Relaxed crystal structures

PtSnTe (Pmn21), relaxed in r2SCAN+rVV10:
{"group": "Pmn2_1", "cell": {"a": 4.08, "b": 5.416, "c": 6.506}, "sites": [["Pt", "2a", 0, 0.753, 0], ["Sn", "2a", 0, 0.973, 0.3624], ["Te", "2a", 0, 0.5435, 0.6264]]}

PtSnTe (P21/c), relaxed in r2SCAN+rVV10:
{"group": "P2_1/c", "cell": {"a": 6.782, "b": 6.518, "c": 6.726, "beta": 104.58}, "sites": [["Pt", "4e", 0.2535, 0.0062, 0.2468], ["Sn", "4e", 0.3664, 0.3662, 0.1347], ["Te", "4e", 0.1483, 0.631, 0.3499]]}

PtGeTe (P21/c), relaxed in r2SCAN+rVV10:
{"group": "P2_1/c", "cell": {"a": 6.533, "b": 6.275, "c": 6.444, "beta": 103.91}, "sites": [["Pt", "4e", 0.2685, 0.0179, 0.2518], ["Ge", "4e", 0.37, 0.3696, 0.1326], ["Te", "4e", 0.1547, 0.6252, 0.3412]]}

Pt2SnGeTe2 (P-1), relaxed in r2SCAN+rVV10:
{"group": "P-1", "cell": {"a": 6.665, "b": 6.404, "c": 6.591, "alpha": 88.72, "beta": 104.32, "gamma": 91.55}, "sites": [["Pt", "2i", 0.2589, 0.0209, 0.2398], ["Pt", "2i", 0.2644, 0.4957, 0.7584], ["Ge", "2i", 0.3692, 0.3718, 0.1317], ["Sn", "2i", 0.3685, 0.1382, 0.6337], ["Te", "2i", 0.156, 0.6257, 0.3425], ["Te", "2i", 0.1463, 0.8685, 0.8481]]}

Pt2GeSiTe2 (Cm), relaxed in r2SCAN+rVV10:
{"group": "Cm", "cell": {"a": 10.162, "b": 7.876, "c": 6.253, "beta": 90.69}, "sites": [["Pt", "4b", 0.0125, 0.2415, 0.027], ["Pt", "2a", 0.7494, 0, 0.4797], ["Pt", "2a", 0.2349, 0, 0.5132], ["Si", "4b", 0.116, 0.2492, 0.374], ["Ge", "2a", 0.8768, 0, 0.1453], ["Ge", "2a", 0.1398, 0, 0.8798], ["Te", "4b", 0.909, 0.2512, 0.6249], ["Te", "2a", 0.6657, 0, 0.8846], ["Te", "2a", 0.3505, 0, 0.1355]]}

Pt2GeSiTe2 (P-1), relaxed in r2SCAN+rVV10:
{"group": "P-1", "cell": {"a": 6.493, "b": 6.224, "c": 6.383, "alpha": 89.45, "beta": 103.56, "gamma": 90.66}, "sites": [["Pt", "2i", 0.2728, 0.0296, 0.2453], ["Pt", "2i", 0.2746, 0.484, 0.7594], ["Si", "2i", 0.3729, 0.3757, 0.1309], ["Ge", "2i", 0.3716, 0.1325, 0.6313], ["Te", "2i", 0.1591, 0.6246, 0.3364], ["Te", "2i", 0.1522, 0.8761, 0.8388]]}

Pt2GeSiTe2 (P21), relaxed in r2SCAN+rVV10:
{"group": "P2_1", "cell": {"a": 6.288, "b": 6.199, "c": 6.22, "beta": 89.42}, "sites": [["Pt", "2a", 0.2294, 0.998, 0.0256], ["Pt", "2a", 0.7798, 0.9866, 0.5135], ["Si", "2a", 0.8817, 0.6209, 0.6205], ["Ge", "2a", 0.114, 0.626, 0.1267], ["Te", "2a", 0.6392, 0.3809, 0.3804], ["Te", "2a", 0.363, 0.3821, 0.8812]]}
